Relaxed structures from a DFT study of these cases:
- an O vacancy with added N near the interface of orthorhombic Hf0.5Zr0.5O2(100) on amorphous SiO2
- an O vacancy near the interface of orthorhombic Hf0.5Zr0.5O2(100) on amorphous SiO2

They can include metastable forms and reference structures, such as a clean host or a free molecule. Learned potentials proposed many of the starting structures, and made any amorphous part.

A periodic cell (Hf25NO173Si37Zr25, charge +4, net moment 1 μB), relaxed in r2SCAN:
261
Lattice="11.3069 0 0 0.0483 11.343 0 0 0 25.8547" pbc="T T T"
O 11.168 10.266 0.001
O 6.721 1.043 0.133
O 2.841 5.977 0.194
O 4.912 7.631 0.231
O 9.287 1.851 0.267
O 0.271 6.724 0.348
O 7.23 8.805 0.256
O 2.421 10.884 0.344
O 4.846 4.06 0.407
Hf 1.06 4.898 0.818
Zr 2.442 1.805 0.885
Zr 9.094 4.085 0.905
Hf 3.528 9.258 1.007
Zr 11.279 8.593 1.139
Zr 6.819 10.671 1.231
Hf 5.925 2.739 1.336
Zr 4.639 5.801 1.253
Hf 10.47 0.586 1.391
Hf 8.22 7.386 1.392
O 8.792 10.701 1.738
O 4.261 1.553 1.763
O 10.904 3.675 1.806
O 6.575 6.181 1.866
O 1.835 8.428 1.886
O 0.937 1.082 2.446
O 7.698 3.309 2.422
O 2.042 3.414 2.398
O 5.345 10.088 2.425
O 9.918 7.915 2.549
O 8.889 5.597 2.594
O 6.509 1.012 2.736
O 3.281 5.598 2.701
O 4.148 7.952 2.687
O 11.049 10.216 2.677
O 5.307 3.976 3.02
O 0.723 6.109 2.978
O 7.489 8.637 3.003
O 3.013 10.722 3.041
O 9.798 1.596 3.101
Zr 4.608 0.495 3.587
Zr 0.28 2.84 3.555
Zr 7.051 5.106 3.616
Zr 2.399 7.312 3.579
Zr 9.265 9.69 3.674
Hf 7.97 1.804 3.98
Hf 3.436 4.063 3.981
Hf 10.309 6.294 3.975
Hf 5.64 8.59 3.956
Hf 1.262 10.876 3.956
O 3.487 1.968 4.463
O 10.338 4.226 4.514
O 5.834 6.528 4.505
O 1.266 8.792 4.54
O 8.111 11.093 4.548
O 0.52 1.276 5.043
O 7.324 3.548 5.063
O 2.763 5.809 5.137
O 9.579 8.091 5.057
O 5.07 10.338 5.063
O 1.674 3.558 5.216
O 8.464 5.832 5.245
O 6.193 1.294 5.333
O 3.966 8.076 5.348
O 10.707 10.382 5.29
O 4.706 4.253 5.713
O 0.171 6.522 5.746
O 6.975 8.823 5.723
O 2.475 11.071 5.742
O 9.18 2.003 5.779
Zr 2.3 1.79 6.234
Zr 9.146 4.08 6.239
Zr 0.058 8.632 6.234
Zr 4.596 6.321 6.254
Zr 6.895 10.886 6.263
Hf 10.374 0.616 6.602
Hf 5.916 2.889 6.598
Hf 1.382 5.139 6.6
Hf 8.148 7.436 6.567
Hf 3.666 9.689 6.618
O 4.161 1.781 7.177
O 10.965 3.986 7.185
O 6.435 6.295 7.186
O 1.891 8.615 7.21
O 8.694 10.835 7.243
O 0.827 1.131 7.647
O 7.663 3.459 7.734
O 3.143 5.669 7.704
O 9.885 7.973 7.672
O 5.427 10.258 7.713
O 2.01 3.394 7.903
O 8.827 5.699 7.873
O 11.043 10.202 7.902
O 6.563 1.192 7.983
O 4.242 8.02 8.031
O 5.301 4.018 8.398
O 0.753 6.3 8.377
O 7.53 8.579 8.414
O 3.07 10.845 8.387
O 9.785 1.782 8.456
Zr 4.735 0.71 8.859
Zr 0.187 2.906 8.888
Zr 7.025 5.229 8.868
Zr 2.382 7.5 8.862
Zr 9.26 9.719 8.935
Hf 3.473 4.087 9.194
Hf 10.213 6.459 9.199
Hf 1.215 10.837 9.177
Hf 7.963 1.975 9.317
Hf 5.728 8.761 9.282
O 5.844 6.681 9.848
O 3.56 2.056 9.895
O 10.413 4.412 9.89
O 1.313 8.811 9.94
O 8.316 11.316 10.043
O 0.561 1.255 10.211
O 2.773 5.862 10.262
O 9.654 8.116 10.279
O 5.126 10.572 10.35
O 7.388 3.737 10.437
O 8.402 5.987 10.449
O 10.742 10.367 10.515
O 6.218 1.544 10.619
O 1.657 3.597 10.584
O 4.059 8.273 10.844
O 4.678 4.295 11.004
O 6.973 9.064 11.023
O 2.4 11.108 10.954
O 9.231 2.24 11.219
O 0.137 6.59 11.173
Zr 4.529 6.314 11.349
Zr 2.304 1.71 11.456
Zr 9.15 4.337 11.524
Zr 6.882 11.132 11.595
Hf 10.29 0.592 11.67
Hf 1.39 5.233 11.751
Zr 11.249 8.613 11.752
Hf 7.937 7.52 11.875
Hf 3.764 9.998 11.888
Hf 6.079 3.132 12.097
O 6.135 6.2 12.535
O 1.93 9.052 12.487
O 9.313 8.723 12.64
O 0.477 1.634 12.674
O 11.042 4.202 12.658
O 3.667 0.895 12.827
O 8.583 11.196 12.811
O 2.865 6.163 12.905
O 8.849 5.905 12.997
O 6.264 1.363 13.12
O 5.442 10.452 13.065
O 7.737 3.773 13.242
O 10.89 10.51 13.165
O 2.031 3.517 13.292
Si 0.438 3.011 13.505
O 4.639 3.426 13.491
Si 9.399 10.014 13.633
O 7.084 8.113 13.697
Si 4.993 0.567 13.771
O 0.08 7.859 13.783
N 2.088 9.345 13.824
O 3.278 9.777 14.016
Si 6.156 6.893 14.073
Si 8.169 5.049 14.239
Si 3.337 3.536 14.399
Si 3.221 6.382 14.531
O 4.634 7.165 14.52
O 11.19 2.804 14.936
O 6.854 5.72 14.93
Si 1.073 8.328 14.922
O 8.942 9.731 15.117
O 3.263 4.928 15.182
O 2.115 7.179 15.342
O 4.85 0.714 15.368
O 2.914 2.336 15.384
O 9.221 4.948 15.437
O 0.263 0.354 15.976
O 0.847 9.205 16.223
Si 11.06 1.856 16.253
Si 4.131 1.83 16.361
O 9.559 7.462 16.369
O 9.484 1.74 16.545
O 5.03 3.185 16.483
Si 8.959 8.976 16.58
Si 9.552 5.871 16.768
Si 0.187 10.455 17.031
O 7.47 3.199 17.234
O 10.935 5.208 17.293
O 7.502 8.995 17.299
O 0.54 2.68 17.386
O 10.005 9.911 17.398
Si 6.003 3.643 17.716
O 3.673 1.371 17.832
Si 8.658 2.297 17.825
O 8.526 5.684 17.962
O 6.017 5.211 18.133
Si 11.109 3.87 18.227
O 0.865 11.007 18.384
O 8.034 1.058 18.624
O 9.685 3.221 18.682
Si 6.945 8.899 18.862
O 5.553 2.742 18.97
Si 7.29 5.849 18.97
O 5.348 9.025 19.179
Si 4.26 1.835 19.314
O 7.263 7.401 19.352
O 0.715 4.224 19.471
O 1.25 6.85 19.734
O 7.746 10.012 19.707
Si 8.425 0.099 19.869
Si 0.273 10.838 19.907
O 10.062 11.31 19.925
O 4.736 0.526 20.098
O 0.375 9.263 20.154
O 3.287 2.655 20.329
O 7.483 5.028 20.342
Si 1.187 5.395 20.447
O 2.981 8.777 20.417
Si 1.478 8.198 20.613
Si 4.592 8.779 20.617
O 1.009 0.343 21.027
O 2.671 5.105 20.974
O 5.112 4.299 21.149
O 7.984 0.832 21.218
Si 3.598 3.873 21.394
O 5.063 7.412 21.354
Si 6.611 4.586 21.634
Si 4.695 0.151 21.683
O 0.187 5.463 21.721
O 5.044 9.918 21.683
O 7.266 3.234 22.21
O 1.1 7.883 22.161
O 3.259 0.419 22.315
Si 7.252 1.636 22.376
Si 1.677 0.603 22.466
O 5.752 1.047 22.514
O 6.491 5.749 22.765
Si 0.435 6.577 22.865
Si 5.424 6.967 22.869
O 3.414 3.595 22.989
O 1.379 2.083 23.07
O 1.219 10.896 23.619
O 8.091 1.371 23.749
O 4.076 6.597 23.688
O 10.368 6.767 23.686
O 6.132 8.166 23.735
O 1.565 6.135 23.931
Si 2.5 2.784 24.044
Si 2.804 6.886 24.667
O 3.287 1.673 24.917
Si 7.918 1.873 25.239
O 2.618 8.421 25.168
Si 5.857 8.64 25.23
Si 1.126 11.084 25.202
Si 10.144 6.422 25.256
O 1.863 3.538 25.402
O 10.638 4.75 25.461
O 7.422 3.375 25.627
O 5.187 10.07 25.628
O 0.588 1.206 25.76
O 8.611 5.88 25.831
O 9.651 7.978 25.85

A periodic cell (Hf25NO173Si37Zr25, charge +3), relaxed in r2SCAN:
261
Lattice="11.3069 0 0 0.0483 11.343 0 0 0 25.8547" pbc="T T T"
O 9.66 7.998 -0.002
O 11.165 10.283 0.017
O 6.71 1.077 0.139
O 2.855 6.012 0.148
O 4.936 7.652 0.205
O 9.283 1.887 0.285
O 0.31 6.774 0.315
O 7.245 8.842 0.252
O 4.85 4.102 0.398
O 2.424 10.91 0.363
Zr 2.417 1.835 0.923
Zr 9.099 4.119 0.913
Hf 1.075 4.96 0.877
Hf 3.536 9.274 0.987
Zr 11.273 8.611 1.159
Zr 6.806 10.701 1.236
Hf 5.906 2.774 1.336
Zr 4.628 5.841 1.254
Hf 10.454 0.607 1.403
Hf 8.213 7.403 1.383
O 8.775 10.732 1.736
O 4.242 1.598 1.786
O 10.903 3.696 1.812
O 6.572 6.199 1.858
O 1.846 8.452 1.864
O 7.678 3.332 2.422
O 2.022 3.414 2.432
O 5.319 10.107 2.413
O 0.918 1.093 2.453
O 9.895 7.936 2.546
O 8.88 5.612 2.582
O 4.158 7.931 2.637
O 6.485 1.032 2.728
O 3.216 5.598 2.651
O 11.027 10.237 2.672
O 0.693 6.135 2.938
O 5.282 4.02 3.011
O 7.468 8.659 2.985
O 9.773 1.617 3.101
O 3.002 10.745 3.056
Zr 4.591 0.523 3.595
Zr 0.251 2.851 3.574
Zr 7.04 5.12 3.618
Zr 2.405 7.337 3.573
Zr 9.241 9.714 3.675
Hf 5.624 8.607 3.938
Hf 7.939 1.825 3.982
Hf 3.416 4.081 3.982
Hf 10.292 6.31 3.975
Hf 1.244 10.888 3.959
O 3.484 1.987 4.484
O 10.321 4.247 4.515
O 5.816 6.547 4.492
O 1.216 8.798 4.494
O 8.063 11.11 4.532
O 0.498 1.282 5.037
O 9.547 8.103 5.042
O 7.285 3.563 5.062
O 2.736 5.813 5.099
O 5.055 10.353 5.064
O 1.655 3.55 5.213
O 8.442 5.841 5.232
O 3.908 8.099 5.249
O 6.141 1.318 5.322
O 10.672 10.396 5.255
O 4.676 4.262 5.718
O 0.153 6.532 5.718
O 6.934 8.829 5.708
O 2.463 11.076 5.742
O 9.143 2.02 5.752
Zr 9.097 4.084 6.249
Zr 4.567 6.355 6.232
Zr 11.333 8.648 6.212
Zr 2.297 1.791 6.258
Zr 6.844 10.92 6.257
Hf 10.356 0.64 6.578
Hf 5.86 2.897 6.633
Hf 1.324 5.11 6.578
Hf 8.105 7.442 6.557
Hf 3.671 9.686 6.605
O 1.903 8.597 7.122
O 10.909 3.978 7.172
O 6.413 6.266 7.176
O 8.666 10.837 7.181
O 4.119 1.819 7.266
O 0.803 1.119 7.611
O 3.093 5.64 7.643
O 9.851 7.981 7.635
O 5.421 10.25 7.744
O 7.612 3.477 7.751
O 4.321 7.946 7.843
O 11.031 10.207 7.825
O 6.529 1.181 7.95
O 1.925 3.377 7.903
O 8.796 5.704 7.873
O 0.7 6.271 8.322
O 9.73 1.775 8.397
O 5.258 4.043 8.437
O 7.502 8.564 8.383
O 3.064 10.808 8.39
Zr 2.409 7.41 8.696
Zr 0.113 2.877 8.912
Zr 6.973 5.261 8.889
Zr 9.19 9.77 8.855
Zr 4.755 0.642 8.97
Hf 1.211 10.849 9.115
Hf 3.417 3.943 9.214
Hf 10.194 6.466 9.161
Hf 7.885 1.989 9.335
Hf 5.716 8.768 9.316
O 1.195 8.772 9.746
O 3.451 1.911 9.948
O 10.456 4.487 9.911
O 8.241 0.009 9.993
O 5.862 6.696 9.978
O 0.583 1.218 10.122
O 2.688 5.732 10.192
O 3.732 8.154 10.177
O 9.672 8.172 10.237
O 10.664 10.413 10.341
O 8.421 6.032 10.438
O 5.031 10.463 10.43
O 7.289 3.787 10.486
O 6.162 1.502 10.566
O 1.567 3.493 10.584
O 9.257 2.306 11.035
O 4.482 4.168 11.025
O 7.073 9.086 10.98
O 2.169 10.91 11.143
O 0.164 6.682 11.207
Zr 4.372 6.261 11.341
Zr 11.312 8.759 11.384
Zr 2.14 1.603 11.488
Zr 9.091 4.328 11.496
N 3.189 8.107 11.512
Hf 9.994 0.508 11.623
Hf 1.295 5.173 11.685
Zr 6.802 11.123 11.671
Hf 8.066 7.558 11.859
Hf 5.952 3.335 12.227
O 4.402 8.171 12.312
Hf 3.56 10.076 12.415
O 0.214 1.58 12.606
O 5.841 5.514 12.645
O 8.499 11.265 12.64
O 10.969 4.199 12.661
O 9.602 8.39 12.778
O 10.971 10.363 12.902
O 3.533 0.844 12.98
O 2.717 5.931 12.957
O 8.801 5.85 12.975
O 6.155 1.488 13.094
O 1.917 3.277 13.257
O 7.859 3.657 13.286
O 5.394 10.545 13.291
O 6.83 7.741 13.414
Si 0.287 2.932 13.456
O 4.482 3.354 13.659
Si 4.964 0.711 13.864
O 2.474 9.58 13.945
Si 6.048 6.476 13.994
Si 10.181 9.371 13.954
Si 8.269 4.949 14.253
Si 3.106 3.44 14.456
O 0.135 8.541 14.543
Si 3.098 6.236 14.559
O 4.623 6.725 14.674
O 11.114 2.78 14.923
O 6.957 5.575 14.97
Si 1.639 8.803 15.094
O 9.105 9.634 15.112
O 2.821 4.811 15.24
O 2.196 7.311 15.285
O 9.352 4.935 15.43
O 4.863 0.831 15.467
O 2.798 2.267 15.513
O 0.298 0.366 15.956
Si 11.034 1.845 16.244
Si 4.073 1.89 16.459
O 9.591 7.409 16.45
O 1.602 9.545 16.519
O 9.468 1.695 16.573
O 4.928 3.272 16.599
Si 9.161 8.971 16.63
Si 9.603 5.826 16.798
Si 0.479 10.554 17.109
O 7.429 3.136 17.271
O 0.52 2.671 17.375
O 10.971 5.191 17.375
O 7.731 9.127 17.392
O 10.373 9.777 17.35
Si 8.645 2.257 17.85
Si 5.987 3.651 17.779
O 3.657 1.399 17.932
O 8.536 5.579 17.952
O 6.036 5.215 18.199
Si 11.113 3.829 18.264
O 0.906 11.305 18.465
O 8.063 1.002 18.662
O 9.68 3.179 18.706
Si 7.068 8.917 18.897
Si 7.341 5.835 18.988
O 5.569 2.752 19.053
O 5.456 9.022 19.176
O 7.385 7.4 19.317
Si 4.272 1.851 19.394
O 0.721 4.17 19.519
O 1.265 6.83 19.703
O 7.791 9.998 19.849
Si 8.463 0.093 19.938
Si 0.333 10.915 19.94
O 0.544 9.329 20.002
O 10.092 11.264 20.001
O 4.743 0.524 20.15
O 3.318 2.663 20.433
O 7.517 5.049 20.385
Si 1.184 5.388 20.446
O 3.07 8.692 20.389
Si 1.533 8.197 20.545
Si 4.675 8.759 20.599
O 2.66 5.117 21.009
O 1.025 0.382 21.107
O 5.118 4.372 21.192
O 8.033 0.882 21.254
O 5.187 7.406 21.334
Si 3.614 3.916 21.458
Si 4.716 0.13 21.726
Si 6.629 4.612 21.668
O 0.169 5.505 21.704
O 5.062 9.897 21.691
O 1.053 7.946 22.081
O 7.244 3.243 22.243
O 3.29 0.396 22.383
Si 7.266 1.647 22.411
Si 1.715 0.63 22.532
O 5.787 1.014 22.553
O 6.542 5.762 22.814
Si 0.433 6.638 22.828
Si 5.482 6.99 22.871
O 1.43 2.119 23.116
O 3.442 3.659 23.057
O 4.107 6.646 23.651
O 10.381 6.805 23.68
O 6.178 8.2 23.729
O 1.225 10.918 23.656
O 8.113 1.393 23.777
O 1.594 6.214 23.86
Si 2.53 2.832 24.105
Si 2.829 6.929 24.63
O 3.312 1.716 24.968
O 2.658 8.463 25.134
Si 5.879 8.671 25.221
Si 1.123 11.105 25.235
Si 7.916 1.907 25.261
Si 10.165 6.453 25.252
O 1.868 3.573 25.456
O 10.661 4.794 25.489
O 7.421 3.409 25.631
O 5.2 10.098 25.613
O 0.581 1.23 25.774
O 8.621 5.906 25.815

A periodic cell (Hf25NO173Si37Zr25, charge +3), relaxed in r2SCAN:
261
Lattice="11.3069 0 0 0.0483 11.343 0 0 0 25.8547" pbc="T T T"
O 9.668 8.012 0
O 11.167 10.297 0.027
O 6.713 1.09 0.147
O 2.855 6.018 0.178
O 4.935 7.657 0.208
O 9.288 1.898 0.28
O 0.305 6.777 0.331
O 7.249 8.846 0.251
O 4.855 4.117 0.409
O 2.429 10.92 0.363
Zr 2.427 1.852 0.92
Zr 9.1 4.131 0.917
Hf 1.073 4.958 0.865
Hf 3.545 9.287 0.988
Zr 11.285 8.624 1.163
Zr 6.82 10.71 1.234
Hf 5.916 2.79 1.345
Zr 4.641 5.853 1.271
Hf 10.462 0.627 1.409
Hf 8.227 7.42 1.393
O 8.787 10.749 1.739
O 4.252 1.612 1.776
O 10.906 3.714 1.814
O 6.584 6.218 1.865
O 1.854 8.47 1.877
O 7.691 3.352 2.426
O 2.034 3.451 2.423
O 5.33 10.128 2.405
O 0.931 1.121 2.452
O 8.892 5.635 2.595
O 4.171 7.961 2.64
O 9.913 7.952 2.553
O 6.498 1.051 2.737
O 3.253 5.631 2.696
O 11.042 10.256 2.677
O 5.298 4.035 3.022
O 0.716 6.153 2.961
O 7.485 8.684 2.986
O 9.788 1.639 3.106
O 3.013 10.767 3.053
Zr 4.6 0.545 3.591
Zr 0.267 2.885 3.579
Zr 7.056 5.143 3.628
Zr 2.421 7.364 3.584
Zr 9.263 9.728 3.686
Hf 5.641 8.631 3.936
Hf 7.955 1.847 3.989
Hf 3.43 4.11 4.005
Hf 10.314 6.327 3.99
Hf 1.256 10.917 3.959
O 3.49 2.019 4.471
O 10.329 4.265 4.52
O 5.833 6.573 4.496
O 1.246 8.826 4.516
O 8.095 11.133 4.537
O 0.511 1.318 5.032
O 5.077 10.378 5.046
O 7.306 3.59 5.068
O 2.758 5.854 5.148
O 9.571 8.123 5.053
O 1.67 3.6 5.234
O 3.928 8.131 5.248
O 6.177 1.34 5.334
O 8.465 5.862 5.253
O 10.699 10.416 5.264
O 4.692 4.294 5.729
O 0.176 6.553 5.741
O 6.956 8.847 5.718
O 2.472 11.117 5.732
O 9.165 2.05 5.764
Zr 2.305 1.839 6.25
Zr 4.59 6.392 6.241
Zr 0.062 8.663 6.232
Zr 9.121 4.116 6.271
Zr 6.873 10.932 6.261
Hf 10.364 0.66 6.575
Hf 5.894 2.932 6.626
Hf 1.375 5.176 6.639
Hf 8.129 7.458 6.576
Hf 3.677 9.729 6.582
O 4.146 1.809 7.208
O 10.949 4.035 7.188
O 6.433 6.278 7.172
O 1.928 8.636 7.168
O 8.683 10.868 7.198
O 0.814 1.168 7.6
O 9.878 7.998 7.643
O 7.642 3.494 7.745
O 3.154 5.702 7.725
O 5.423 10.292 7.708
O 4.332 8.007 7.825
O 11.045 10.231 7.828
O 1.998 3.427 7.934
O 8.805 5.735 7.913
O 6.548 1.213 7.974
O 9.765 1.804 8.416
O 5.279 4.01 8.438
O 0.752 6.345 8.376
O 7.529 8.582 8.412
O 3.079 10.872 8.375
Zr 2.496 7.514 8.804
Zr 4.746 0.726 8.899
Zr 0.163 2.933 8.907
Zr 6.97 5.282 8.918
Zr 9.24 9.761 8.875
Hf 1.208 10.904 9.097
Hf 10.217 6.499 9.202
Hf 7.941 1.988 9.325
Hf 3.47 4.088 9.281
Hf 5.701 8.76 9.258
O 5.736 6.689 9.845
O 1.248 8.819 9.796
O 10.442 4.488 9.925
O 3.554 2.029 9.992
O 8.267 11.305 10.011
O 0.612 1.29 10.11
O 9.694 8.197 10.24
O 2.708 5.877 10.275
O 5.08 10.545 10.35
O 7.335 3.766 10.439
O 3.867 8.318 10.371
O 10.715 10.443 10.374
O 8.379 6.054 10.499
O 6.214 1.541 10.634
O 1.627 3.569 10.585
O 2.206 10.992 10.999
O 9.253 2.28 11.085
O 4.626 4.369 11.056
O 6.909 8.979 11.106
O 0.145 6.662 11.216
Zr 4.365 6.485 11.404
Zr 2.18 1.63 11.475
Zr 9.09 4.332 11.499
Zr 0.059 8.743 11.451
Hf 10.034 0.5 11.668
Hf 1.3 5.18 11.732
Zr 6.855 11.08 11.692
Hf 3.701 9.933 11.849
Hf 7.952 7.513 12.034
Hf 5.965 3.115 12.094
O 6.038 6.221 12.532
O 0.267 1.558 12.614
O 10.978 4.169 12.676
N 2.184 8.662 12.713
O 8.523 11.241 12.669
O 3.515 8.088 12.784
O 9.59 8.36 12.784
O 3.505 0.714 12.867
O 2.79 5.815 12.957
O 8.784 5.779 13.036
O 10.959 10.327 12.964
O 6.086 1.302 13.111
O 5.304 10.344 13.14
O 7.701 3.629 13.215
O 1.934 3.282 13.271
Si 0.315 2.909 13.474
O 4.521 3.347 13.523
Si 4.86 0.473 13.792
O 7.105 7.947 13.862
O 2.242 9.542 13.883
Si 10.116 9.339 13.982
Si 6.123 6.721 14.131
Si 8.139 4.871 14.249
Si 3.195 3.438 14.408
Si 3.165 6.242 14.542
O 4.647 6.841 14.732
O 11.302 8.473 14.675
O 11.094 2.72 14.922
O 6.81 5.491 14.918
Si 1.514 8.693 15.137
O 9.052 9.653 15.135
O 3.001 4.8 15.236
O 2.138 7.228 15.241
O 4.752 0.616 15.398
O 2.842 2.243 15.431
O 9.199 4.822 15.449
O 0.312 0.308 15.965
Si 11.041 1.787 16.248
Si 4.076 1.763 16.384
O 9.475 7.342 16.419
O 5.005 3.1 16.5
O 1.605 9.491 16.521
O 9.483 1.604 16.595
Si 9.114 8.926 16.62
Si 9.523 5.758 16.773
Si 0.459 10.491 17.116
O 7.454 3.074 17.259
O 10.92 5.131 17.299
O 10.368 9.684 17.341
O 0.526 2.635 17.364
O 7.698 9.114 17.401
Si 5.99 3.557 17.719
O 3.637 1.33 17.874
Si 8.651 2.188 17.856
O 8.523 5.519 17.984
O 6.012 5.129 18.13
Si 11.094 3.799 18.232
O 0.884 11.243 18.47
O 8.033 0.953 18.674
O 9.685 3.119 18.702
Si 7.03 8.885 18.896
O 5.536 2.692 19
Si 7.283 5.777 18.959
O 5.424 9.026 19.185
Si 4.233 1.802 19.343
O 7.292 7.346 19.267
O 0.684 4.184 19.485
O 1.238 6.827 19.704
O 7.777 9.937 19.866
Si 8.433 0.043 19.95
O 0.502 9.303 20.048
Si 0.303 10.886 19.952
O 10.064 11.236 19.996
O 4.702 0.493 20.133
O 3.278 2.635 20.369
O 7.465 5.017 20.366
Si 1.164 5.377 20.432
O 3.044 8.692 20.384
Si 1.517 8.181 20.561
Si 4.648 8.755 20.608
O 2.65 5.092 20.961
O 0.989 0.373 21.108
O 5.094 4.309 21.16
O 8.006 0.83 21.268
O 5.156 7.401 21.342
Si 3.583 3.875 21.41
Si 4.684 0.126 21.717
Si 6.593 4.577 21.655
O 0.178 5.48 21.716
O 5.029 9.892 21.705
O 1.076 7.914 22.103
O 7.234 3.22 22.229
O 3.259 0.409 22.368
Si 7.244 1.626 22.41
Si 1.684 0.625 22.529
O 5.755 1.013 22.539
O 6.498 5.729 22.799
Si 0.44 6.611 22.844
Si 5.462 6.975 22.875
O 3.407 3.63 23.011
O 1.39 2.11 23.116
O 4.092 6.639 23.666
O 10.384 6.802 23.683
O 6.179 8.175 23.732
O 1.215 10.912 23.661
O 8.09 1.385 23.78
O 1.588 6.189 23.893
Si 2.507 2.826 24.086
Si 2.822 6.924 24.652
O 3.298 1.72 24.953
O 2.647 8.461 25.146
Si 5.884 8.669 25.219
Si 1.126 11.114 25.239
Si 7.916 1.916 25.262
Si 10.166 6.463 25.259
O 1.865 3.582 25.439
O 10.658 4.799 25.484
O 7.425 3.42 25.632
O 5.206 10.099 25.602
O 0.587 1.242 25.776
O 8.624 5.92 25.825
